Relaxed structures from a DFT study of these cases:
- the reaction O-H* + butanal → O-(butanal·H)* on amorphous SiO2 with 4.1 OH per nm²
- the reaction butanal → C4H8O* (in which the surface's O-Si bond parts) on amorphous SiO2 with 4.1 OH per nm²
- butanal adsorbed on amorphous SiO2 with 4.1 OH per nm²

They can include metastable forms and reference structures, such as a clean host or a free molecule. Learned potentials proposed many of the starting structures, and made any amorphous part.

A slab (C4H20O61Si29), relaxed in r2SCAN+rVV10 with the first 34 atoms held:
114
Lattice="12.0481 0 0 -0.1842 12.0409 0 0 0 30" pbc="T T F"
H 6.495 8.504 6
H 1.397 2.37 6.221
H 5.891 4.253 6.189
H 11.44 11.547 6.236
O 0.269 11.59 6.618
O 0.771 2.226 6.933
O 8.161 3.645 7.092
H 10.634 4.226 7.212
Si 6.606 3.958 7.436
Si 6.571 8.685 7.449
Si 0.771 0.764 7.654
O 7.192 10.182 7.744
H 2.94 4.14 7.884
Si 9.444 3.98 8.027
O 5.941 2.668 8.148
O 7.549 7.546 8.092
O 5.076 8.57 8.086
O 2.237 0.405 8.21
O 6.488 5.182 8.481
O 9.145 0.083 8.704
O 11.695 0.874 8.784
O 9.067 5.368 8.81
O 3.884 10.753 8.875
O 9.703 2.679 8.951
Si 7.654 6.183 8.968
Si 7.948 10.878 9
Si 3.326 0.06 9.346
Si 10.2 1.178 9.301
Si 4.285 9.267 9.312
O 8.806 9.659 9.647
O 2.968 8.441 9.835
O 6.863 11.426 10.101
O 5.329 9.28 10.562
O 2.308 11.819 10.685
Si 3.02 4.294 9.33
O 3.016 5.89 9.46
O 4.469 1.165 9.66
Si 5.368 2.513 9.67
O 4.388 3.747 9.991
O 1.814 3.588 10.156
O 7.322 6.413 10.538
Si 2.851 7.02 10.57
O 6.527 2.616 10.812
O 10.356 1.094 10.9
Si 9.199 9.47 11.214
O 1.404 6.783 11.27
O 11.727 3.28 11.539
O 10.687 9.989 11.498
O 4.131 7.029 11.58
Si 1.292 3.309 11.664
O 9.006 7.954 11.705
Si 7.112 11.488 11.705
O 9.043 3.183 11.758
Si 10.451 2.365 11.909
Si 4.965 8.4 11.91
O 7.978 0.857 12.031
Si 7.618 2.428 12.003
Si 7.662 7.08 11.966
Si 2.006 0.277 12.142
O 8.176 10.351 12.099
O 1.943 1.916 12.229
O 0.332 11.778 12.378
O 6.409 7.99 12.487
O 1.686 4.572 12.645
Si 1.169 6.125 12.737
O 5.87 11.334 12.731
Si 11.419 10.569 12.817
O 3.977 9.26 12.85
O 7.954 6.058 13.177
O 11.712 6.145 13.345
O 2.766 11.628 13.272
O 10.72 1.837 13.399
O 0.229 9.313 13.37
O 7.15 2.754 13.516
O 1.968 7.171 13.708
H 3.655 3.542 13.916
O 10.344 11.217 13.864
Si 3.377 10.279 13.956
H 5.76 4.844 14.073
H 4.384 5.911 14.369
Si 1.174 8.452 14.371
Si 5.963 11.29 14.383
Si 10.336 0.692 14.48
H 8.042 10.47 14.587
Si 8.256 6.486 14.734
O 8.778 0.957 14.833
C 4.939 5.054 14.758
Si 11.2 6.596 14.847
O 9.719 7.212 14.75
Si 7.415 1.859 14.878
C 4.04 3.836 14.896
O 2.294 9.492 14.88
O 7.14 10.276 14.869
O 4.577 10.693 14.936
O 6.247 0.742 14.956
H 7.07 8.379 15.14
H 4.606 2.986 15.288
O 7.129 7.436 15.36
O 0.169 7.742 15.428
H 2.349 5.062 15.573
O 8.367 5.14 15.644
O 11.312 0.795 15.749
H 5.361 5.344 15.722
C 2.865 4.134 15.837
H 11.776 4.597 15.826
O 11.106 5.313 15.828
H 11.749 1.653 15.901
C 1.897 3.02 15.905
O 0.681 3.149 15.871
H 9.285 4.972 15.929
H 2.32 2.001 15.986
H 7.57 3.727 16.048
O 7.296 2.793 16.165
H 3.264 4.264 16.855

A slab (C4H20O61Si29), relaxed in r2SCAN+rVV10 with the first 34 atoms held:
114
Lattice="12.0481 0 0 -0.1842 12.0409 0 0 0 30" pbc="T T F"
H 6.495 8.504 6
H 1.397 2.37 6.221
H 5.891 4.253 6.189
H 11.44 11.547 6.236
O 0.269 11.59 6.618
O 0.771 2.226 6.933
O 8.161 3.645 7.092
H 10.634 4.226 7.212
Si 6.606 3.958 7.436
Si 6.571 8.685 7.449
Si 0.771 0.764 7.654
O 7.192 10.182 7.744
H 2.94 4.14 7.884
Si 9.444 3.98 8.027
O 5.941 2.668 8.148
O 7.549 7.546 8.092
O 5.076 8.57 8.086
O 2.237 0.405 8.21
O 6.488 5.182 8.481
O 9.145 0.083 8.704
O 11.695 0.874 8.784
O 9.067 5.368 8.81
O 3.884 10.753 8.875
O 9.703 2.679 8.951
Si 7.654 6.183 8.968
Si 7.948 10.878 9
Si 3.326 0.06 9.346
Si 10.2 1.178 9.301
Si 4.285 9.267 9.312
O 8.806 9.659 9.647
O 2.968 8.441 9.835
O 6.863 11.426 10.101
O 5.329 9.28 10.562
O 2.308 11.819 10.685
Si 2.987 4.279 9.332
O 3.002 5.877 9.461
Si 5.34 2.516 9.638
O 4.465 1.16 9.655
O 4.355 3.732 9.995
O 1.778 3.543 10.137
O 7.34 6.423 10.541
Si 2.886 7.013 10.574
O 6.574 2.627 10.666
O 10.304 1.103 10.913
Si 9.255 9.496 11.207
O 1.485 6.731 11.336
O 10.806 9.834 11.454
O 11.712 3.231 11.588
O 4.186 7.03 11.554
Si 1.284 3.236 11.655
O 8.995 8.001 11.727
Si 7.167 11.548 11.707
O 9.003 3.237 11.76
Si 10.383 2.376 11.922
Si 7.54 2.537 11.944
Si 4.993 8.407 11.91
Si 7.671 7.105 11.964
O 7.881 0.968 12.14
O 8.351 10.519 12.069
Si 2.002 0.214 12.156
O 1.894 1.838 12.224
O 0.349 11.652 12.437
O 6.44 8.033 12.489
O 1.768 4.453 12.634
Si 11.673 10.245 12.747
O 5.929 11.293 12.719
Si 1.306 6.004 12.776
O 4.02 9.247 12.876
O 0.705 9.062 13.013
O 7.956 6.095 13.187
O 6.812 3.069 13.278
O 2.791 11.599 13.279
O 10.54 1.875 13.443
O 11.835 6.029 13.359
O 2.162 6.952 13.799
Si 3.456 10.284 13.976
O 10.729 10.417 14.064
Si 1.404 8.319 14.288
Si 6.009 11.463 14.362
Si 8.303 6.57 14.716
O 9.821 7.156 14.694
O 6.201 0.974 14.774
Si 6.905 2.427 14.775
Si 11.303 6.56 14.814
Si 9.955 1.653 14.918
O 2.406 9.432 14.9
O 4.656 10.783 14.923
H 11.756 11.981 14.908
O 7.258 10.631 14.969
H 8.136 11.05 15.024
O 8.481 2.222 15.139
H 7.297 8.593 15.066
C 10.914 11.312 15.134
O 9.903 0.053 15.242
O 7.288 7.658 15.317
O 0.246 7.775 15.296
H 11.52 4.451 15.682
O 8.226 5.253 15.674
O 11.023 2.435 15.886
O 6.178 3.342 15.87
O 11.239 5.349 15.897
H 6.652 4.17 16.036
H 9.644 9.122 16.033
H 9.074 4.998 16.057
H -0.007 9.985 16.35
C 11.14 10.594 16.447
H 10.889 2.356 16.833
C 9.963 9.73 16.881
H 9.117 10.369 17.147
H 11.358 11.357 17.203
H 11.133 8.151 17.793
C 10.312 8.824 18.052
H 9.454 8.217 18.345
H 10.625 9.402 18.925

A slab (C4H20O61Si29), relaxed in r2SCAN+rVV10 with the first 34 atoms held:
114
Lattice="12.0481 0 0 -0.1842 12.0409 0 0 0 30" pbc="T T F"
H 6.495 8.504 6
H 1.397 2.37 6.221
H 5.891 4.253 6.189
H 11.44 11.547 6.236
O 0.269 11.59 6.618
O 0.771 2.226 6.933
O 8.161 3.645 7.092
H 10.634 4.226 7.212
Si 6.606 3.958 7.436
Si 6.571 8.685 7.449
Si 0.771 0.764 7.654
O 7.192 10.182 7.744
H 2.94 4.14 7.884
Si 9.444 3.98 8.027
O 5.941 2.668 8.148
O 7.549 7.546 8.092
O 5.076 8.57 8.086
O 2.237 0.405 8.21
O 6.488 5.182 8.481
O 9.145 0.083 8.704
O 11.695 0.874 8.784
O 9.067 5.368 8.81
O 3.884 10.753 8.875
O 9.703 2.679 8.951
Si 7.654 6.183 8.968
Si 7.948 10.878 9
Si 3.326 0.06 9.346
Si 10.2 1.178 9.301
Si 4.285 9.267 9.312
O 8.806 9.659 9.647
O 2.968 8.441 9.835
O 6.863 11.426 10.101
O 5.329 9.28 10.562
O 2.308 11.819 10.685
Si 3.024 4.293 9.327
O 3.032 5.89 9.446
O 4.469 1.164 9.661
Si 5.369 2.512 9.669
O 4.389 3.745 9.991
O 1.815 3.588 10.15
O 7.325 6.415 10.538
Si 2.855 7.015 10.56
O 6.53 2.616 10.806
O 10.357 1.102 10.901
O 1.403 6.761 11.242
Si 9.195 9.473 11.217
O 11.732 3.287 11.542
O 10.678 10.001 11.51
O 4.13 7.026 11.576
Si 1.298 3.312 11.661
O 9.002 7.958 11.712
Si 7.108 11.492 11.706
O 9.04 3.188 11.761
Si 10.45 2.375 11.909
Si 4.963 8.397 11.909
O 7.971 0.862 12.038
Si 7.613 2.435 12.005
Si 7.661 7.077 11.97
Si 2.003 0.274 12.141
O 8.169 10.354 12.1
O 1.944 1.915 12.229
O 0.331 11.779 12.389
O 6.405 7.984 12.492
O 1.716 4.569 12.637
Si 1.185 6.122 12.721
O 5.863 11.331 12.726
O 3.973 9.262 12.843
Si 11.401 10.583 12.833
O 7.956 6.05 13.176
O 11.733 6.118 13.338
O 2.766 11.631 13.273
O 10.717 1.852 13.401
O 0.193 9.324 13.403
O 7.124 2.77 13.509
O 1.969 7.204 13.659
O 10.326 11.244 13.873
Si 3.375 10.275 13.953
H 3.484 3.168 14.332
H 4.555 5.462 14.261
Si 1.168 8.453 14.365
Si 5.957 11.289 14.378
Si 10.313 0.72 14.487
H 8.04 10.478 14.58
Si 8.278 6.451 14.734
O 8.756 0.994 14.833
Si 11.235 6.551 14.849
O 9.75 7.154 14.762
O 6.223 0.745 14.942
Si 7.377 1.876 14.874
O 2.286 9.496 14.874
O 7.14 10.283 14.867
O 4.576 10.683 14.934
H 7.089 8.343 15.145
H 2.278 5.243 15.297
C 4.414 5.511 15.345
H 1.98 1.467 15.367
C 3.193 3.307 15.387
O 7.163 7.405 15.377
O 0.196 7.705 15.427
C 1.926 2.559 15.541
O 8.383 5.093 15.628
H 4.377 6.563 15.629
O 11.281 0.832 15.763
O 0.844 3.051 15.829
C 3.149 4.776 15.764
H 5.295 5.074 15.818
O 11.163 5.255 15.819
H 11.719 1.692 15.912
H 3.969 2.756 15.937
H 11.883 4.601 15.863
H 9.295 4.913 15.921
H 7.539 3.72 16.068
O 7.225 2.798 16.167
H 2.996 4.865 16.843

A slab (C4H20O61Si29), relaxed in r2SCAN+rVV10 with the first 34 atoms held:
114
Lattice="12.0481 0 0 -0.1842 12.0409 0 0 0 30" pbc="T T F"
H 6.495 8.504 6
H 1.397 2.37 6.221
H 5.891 4.253 6.189
H 11.44 11.547 6.236
O 0.269 11.59 6.618
O 0.771 2.226 6.933
O 8.161 3.645 7.092
H 10.634 4.226 7.212
Si 6.606 3.958 7.436
Si 6.571 8.685 7.449
Si 0.771 0.764 7.654
O 7.192 10.182 7.744
H 2.94 4.14 7.884
Si 9.444 3.98 8.027
O 5.941 2.668 8.148
O 7.549 7.546 8.092
O 5.076 8.57 8.086
O 2.237 0.405 8.21
O 6.488 5.182 8.481
O 9.145 0.083 8.704
O 11.695 0.874 8.784
O 9.067 5.368 8.81
O 3.884 10.753 8.875
O 9.703 2.679 8.951
Si 7.654 6.183 8.968
Si 7.948 10.878 9
Si 3.326 0.06 9.346
Si 10.2 1.178 9.301
Si 4.285 9.267 9.312
O 8.806 9.659 9.647
O 2.968 8.441 9.835
O 6.863 11.426 10.101
O 5.329 9.28 10.562
O 2.308 11.819 10.685
Si 2.98 4.282 9.332
O 3 5.879 9.458
Si 5.334 2.518 9.635
O 4.465 1.159 9.655
O 4.347 3.731 9.995
O 1.768 3.55 10.136
O 7.355 6.428 10.543
Si 2.885 7.013 10.574
O 6.569 2.629 10.662
O 10.296 1.108 10.914
Si 9.262 9.5 11.205
O 1.481 6.741 11.331
O 10.808 9.859 11.445
O 11.707 3.229 11.596
O 4.189 7.026 11.551
Si 1.281 3.246 11.658
O 9.007 8.009 11.738
Si 7.169 11.541 11.705
O 8.986 3.238 11.772
Si 10.373 2.38 11.924
Si 7.525 2.53 11.943
Si 4.998 8.401 11.909
Si 7.688 7.102 11.972
O 7.871 0.963 12.139
O 8.358 10.523 12.066
Si 2.008 0.225 12.156
O 1.907 1.851 12.22
O 0.348 11.683 12.442
O 6.444 8.02 12.491
O 1.759 4.468 12.63
Si 11.663 10.279 12.745
O 5.937 11.261 12.717
Si 1.29 6.019 12.773
O 4.021 9.24 12.873
O 0.692 9.099 13.016
O 7.989 6.083 13.181
O 6.774 3.038 13.277
O 11.817 6.057 13.34
O 2.8 11.603 13.274
O 10.515 1.888 13.451
O 2.142 6.974 13.793
Si 3.453 10.281 13.97
O 10.694 10.471 14.045
Si 1.383 8.339 14.286
Si 6.035 11.39 14.358
Si 8.282 6.484 14.746
O 6.308 0.891 14.79
Si 6.873 2.393 14.771
O 9.832 6.942 14.824
Si 9.928 1.688 14.926
Si 11.371 6.503 14.86
O 2.398 9.443 14.896
O 7.267 10.519 14.947
O 4.659 10.764 14.92
H 11.71 12.032 14.905
H 8.136 10.949 15.015
O 8.474 2.34 15.147
H 7.343 8.548 15.095
C 10.876 11.352 15.126
O 9.853 0.091 15.252
O 7.308 7.61 15.335
O 0.217 7.813 15.286
H 8.614 4.436 15.624
H 11.528 4.395 15.72
O 8.013 5.185 15.691
O 10.994 2.48 15.886
O 6.053 3.237 15.855
O 11.658 5.329 15.928
H 6.387 4.134 15.996
H 9.698 9.074 15.986
H -0.014 10.046 16.331
C 11.11 10.621 16.429
H 10.888 2.395 16.837
C 9.964 9.705 16.836
H 9.082 10.304 17.078
H 11.294 11.377 17.2
H 11.185 8.191 17.792
C 10.326 8.824 18.024
H 9.492 8.175 18.295
H 10.582 9.424 18.901

A slab (C4H20O61Si29), relaxed in r2SCAN+rVV10 with the first 34 atoms held:
114
Lattice="12.0481 0 0 -0.1842 12.0409 0 0 0 30" pbc="T T F"
H 6.495 8.504 6
H 1.397 2.37 6.221
H 5.891 4.253 6.189
H 11.44 11.547 6.236
O 0.269 11.59 6.618
O 0.771 2.226 6.933
O 8.161 3.645 7.092
H 10.634 4.226 7.212
Si 6.606 3.958 7.436
Si 6.571 8.685 7.449
Si 0.771 0.764 7.654
O 7.192 10.182 7.744
H 2.94 4.14 7.884
Si 9.444 3.98 8.027
O 5.941 2.668 8.148
O 7.549 7.546 8.092
O 5.076 8.57 8.086
O 2.237 0.405 8.21
O 6.488 5.182 8.481
O 9.145 0.083 8.704
O 11.695 0.874 8.784
O 9.067 5.368 8.81
O 3.884 10.753 8.875
O 9.703 2.679 8.951
Si 7.654 6.183 8.968
Si 7.948 10.878 9
Si 3.326 0.06 9.346
Si 10.2 1.178 9.301
Si 4.285 9.267 9.312
O 8.806 9.659 9.647
O 2.968 8.441 9.835
O 6.863 11.426 10.101
O 5.329 9.28 10.562
O 2.308 11.819 10.685
Si 3.022 4.293 9.326
O 3.03 5.89 9.446
O 4.469 1.164 9.661
Si 5.368 2.512 9.669
O 4.387 3.745 9.992
O 1.813 3.586 10.147
O 7.324 6.415 10.539
Si 2.855 7.015 10.56
O 6.529 2.617 10.807
O 10.355 1.101 10.902
O 1.404 6.764 11.245
Si 9.194 9.473 11.217
O 11.73 3.286 11.54
O 10.677 10.001 11.511
O 4.132 7.026 11.574
Si 1.296 3.311 11.658
O 9.002 7.958 11.714
Si 7.108 11.492 11.706
O 9.038 3.188 11.761
Si 10.449 2.374 11.909
Si 4.963 8.397 11.909
O 7.968 0.863 12.039
Si 7.611 2.436 12.006
Si 7.66 7.077 11.971
Si 2.003 0.274 12.141
O 8.17 10.355 12.1
O 1.941 1.914 12.227
O 0.331 11.776 12.39
O 6.404 7.985 12.493
O 1.715 4.568 12.633
Si 1.187 6.121 12.722
O 5.862 11.329 12.726
O 3.971 9.261 12.842
Si 11.402 10.581 12.835
O 7.955 6.05 13.177
O 11.734 6.118 13.339
O 2.768 11.633 13.272
O 10.717 1.851 13.4
O 0.192 9.321 13.403
O 7.123 2.771 13.511
O 1.971 7.2 13.663
H 4.473 5.263 13.913
O 10.33 11.243 13.877
Si 3.375 10.275 13.952
H 3.463 3.002 14.245
Si 1.169 8.451 14.367
Si 5.957 11.287 14.378
Si 10.314 0.72 14.489
H 8.041 10.482 14.587
Si 8.281 6.448 14.735
O 8.757 0.992 14.834
O 9.753 7.15 14.765
O 6.223 0.744 14.939
Si 7.378 1.875 14.874
Si 11.239 6.549 14.85
O 2.285 9.497 14.872
O 7.14 10.283 14.868
O 4.575 10.683 14.934
C 4.485 5.352 15.003
H 2.352 5.156 15.243
H 7.096 8.341 15.154
C 3.222 3.197 15.303
H 4.527 6.412 15.252
H 1.944 1.409 15.389
H 5.405 4.888 15.366
O 7.169 7.402 15.383
O 0.197 7.704 15.43
C 1.932 2.507 15.525
C 3.264 4.682 15.615
O 8.388 5.086 15.625
O 11.28 0.836 15.765
H 3.995 2.633 15.844
O 0.876 3.046 15.823
O 11.171 5.25 15.818
H 11.714 1.697 15.919
H 11.894 4.601 15.858
H 9.298 4.909 15.921
H 7.543 3.714 16.075
O 7.224 2.794 16.169
H 3.255 4.823 16.699

A slab (C4H20O61Si29), relaxed in r2SCAN+rVV10 with the first 34 atoms held:
114
Lattice="12.0481 0 0 -0.1842 12.0409 0 0 0 30" pbc="T T F"
H 6.495 8.504 6
H 1.397 2.37 6.221
H 5.891 4.253 6.189
H 11.44 11.547 6.236
O 0.269 11.59 6.618
O 0.771 2.226 6.933
O 8.161 3.645 7.092
H 10.634 4.226 7.212
Si 6.606 3.958 7.436
Si 6.571 8.685 7.449
Si 0.771 0.764 7.654
O 7.192 10.182 7.744
H 2.94 4.14 7.884
Si 9.444 3.98 8.027
O 5.941 2.668 8.148
O 7.549 7.546 8.092
O 5.076 8.57 8.086
O 2.237 0.405 8.21
O 6.488 5.182 8.481
O 9.145 0.083 8.704
O 11.695 0.874 8.784
O 9.067 5.368 8.81
O 3.884 10.753 8.875
O 9.703 2.679 8.951
Si 7.654 6.183 8.968
Si 7.948 10.878 9
Si 3.326 0.06 9.346
Si 10.2 1.178 9.301
Si 4.285 9.267 9.312
O 8.806 9.659 9.647
O 2.968 8.441 9.835
O 6.863 11.426 10.101
O 5.329 9.28 10.562
O 2.308 11.819 10.685
Si 3.018 4.291 9.328
O 3.01 5.886 9.462
O 4.469 1.165 9.661
Si 5.368 2.514 9.67
O 4.386 3.747 9.99
O 1.812 3.574 10.146
O 7.321 6.414 10.538
Si 2.85 7.02 10.569
O 6.525 2.62 10.815
O 10.352 1.093 10.9
Si 9.197 9.468 11.215
O 1.401 6.788 11.266
O 11.725 3.277 11.536
O 10.686 9.984 11.499
O 4.13 7.028 11.578
Si 1.29 3.305 11.656
O 9 7.954 11.71
Si 7.111 11.489 11.706
O 9.04 3.183 11.764
Si 10.447 2.363 11.91
Si 4.962 8.4 11.91
O 7.97 0.86 12.034
Si 7.613 2.432 12.009
Si 7.657 7.078 11.968
Si 2.003 0.275 12.141
O 8.177 10.355 12.099
O 1.941 1.914 12.233
O 0.331 11.774 12.374
O 6.405 7.99 12.49
O 1.691 4.571 12.625
Si 1.173 6.123 12.731
O 5.869 11.33 12.732
O 3.971 9.262 12.845
Si 11.42 10.564 12.816
O 7.943 6.051 13.177
O 11.717 6.135 13.339
O 2.761 11.627 13.274
O 10.721 1.834 13.398
O 0.233 9.309 13.367
O 7.143 2.757 13.524
O 1.971 7.166 13.703
O 10.351 11.213 13.867
Si 3.373 10.276 13.956
Si 1.176 8.446 14.368
Si 5.96 11.285 14.384
Si 10.336 0.689 14.479
H 3.423 3.901 14.496
H 8.039 10.471 14.606
Si 8.262 6.466 14.733
O 9.725 7.193 14.748
O 8.774 0.942 14.82
Si 11.208 6.583 14.843
Si 7.414 1.851 14.878
O 2.294 9.487 14.88
O 7.134 10.269 14.873
O 4.574 10.689 14.936
O 6.241 0.739 14.956
H 7.067 8.35 15.146
H 5.494 5.021 15.374
O 7.136 7.409 15.372
O 0.171 7.734 15.424
C 2.929 4.046 15.465
H 2.428 5.017 15.453
H 2.326 1.929 15.595
C 1.936 2.965 15.62
O 8.387 5.115 15.634
O 11.306 0.805 15.752
O 0.738 3.135 15.796
H 11.808 4.592 15.816
O 11.126 5.295 15.821
H 11.763 1.655 15.887
H 9.307 4.948 15.912
H 7.592 3.705 16.059
O 7.318 2.772 16.177
C 5.012 5.119 16.35
H 4.532 6.099 16.381
H 4.517 3.03 16.54
C 4.008 3.997 16.562
H 5.791 5.102 17.112
H 3.532 4.092 17.542

A slab (H12O60Si29), relaxed in r2SCAN+rVV10 with the first 34 atoms held:
101
Lattice="12.0481 0 0 -0.1842 12.0409 0 0 0 30" pbc="T T F"
H 6.495 8.504 6
H 1.397 2.37 6.221
H 5.891 4.253 6.189
H 11.44 11.547 6.236
O 0.269 11.59 6.618
O 0.771 2.226 6.933
O 8.161 3.645 7.092
H 10.634 4.226 7.212
Si 6.606 3.958 7.436
Si 6.571 8.685 7.449
Si 0.771 0.764 7.654
O 7.192 10.182 7.744
H 2.94 4.14 7.884
Si 9.444 3.98 8.027
O 5.941 2.668 8.148
O 7.549 7.546 8.092
O 5.076 8.57 8.086
O 2.237 0.405 8.21
O 6.488 5.182 8.481
O 9.145 0.083 8.704
O 11.695 0.874 8.784
O 9.067 5.368 8.81
O 3.884 10.753 8.875
O 9.703 2.679 8.951
Si 7.654 6.183 8.968
Si 7.948 10.878 9
Si 3.326 0.06 9.346
Si 10.2 1.178 9.301
Si 4.285 9.267 9.312
O 8.806 9.659 9.647
O 2.968 8.441 9.835
O 6.863 11.426 10.101
O 5.329 9.28 10.562
O 2.308 11.819 10.685
Si 3.018 4.295 9.329
O 3.02 5.892 9.452
O 4.471 1.164 9.66
Si 5.367 2.514 9.67
O 4.386 3.747 9.989
O 1.81 3.598 10.158
O 7.322 6.419 10.536
Si 2.855 7.018 10.567
O 6.53 2.622 10.81
O 10.351 1.095 10.902
Si 9.196 9.473 11.215
O 1.41 6.777 11.268
O 11.73 3.277 11.546
O 10.681 9.997 11.503
O 4.136 7.026 11.574
Si 1.298 3.309 11.669
O 9.001 7.96 11.715
Si 7.105 11.491 11.704
O 9.043 3.18 11.777
Si 10.452 2.363 11.913
Si 4.96 8.4 11.91
O 7.964 0.861 12.037
Si 7.609 2.434 12.012
Si 7.655 7.082 11.966
Si 2.011 0.279 12.143
O 8.177 10.361 12.104
O 1.948 1.913 12.217
O 0.335 11.781 12.374
O 6.407 7.997 12.49
O 1.687 4.568 12.651
Si 1.177 6.12 12.736
O 5.861 11.321 12.723
O 3.963 9.253 12.846
Si 11.424 10.575 12.815
O 7.941 6.051 13.17
O 11.711 6.141 13.337
O 2.765 11.619 13.268
O 10.73 1.831 13.404
O 0.221 9.313 13.37
O 7.13 2.76 13.522
O 1.961 7.172 13.708
O 10.365 11.227 13.882
Si 3.369 10.272 13.957
Si 1.17 8.45 14.367
H 8.006 10.393 14.448
Si 5.951 11.275 14.375
Si 10.301 0.704 14.473
Si 8.235 6.457 14.731
O 8.744 0.941 14.812
Si 11.195 6.598 14.829
O 9.704 7.179 14.761
O 7.138 10.263 14.848
O 6.224 0.726 14.946
Si 7.379 1.852 14.875
O 2.281 9.494 14.882
O 4.574 10.67 14.937
H 7.024 8.334 15.135
O 7.109 7.397 15.369
O 0.152 7.744 15.421
O 8.344 5.104 15.629
O 11.252 0.957 15.759
O 11.113 5.301 15.818
H 11.829 4.663 15.855
H 9.252 4.918 15.92
H 7.529 3.697 16.074
O 7.303 2.753 16.187
H 11.067 0.493 16.576
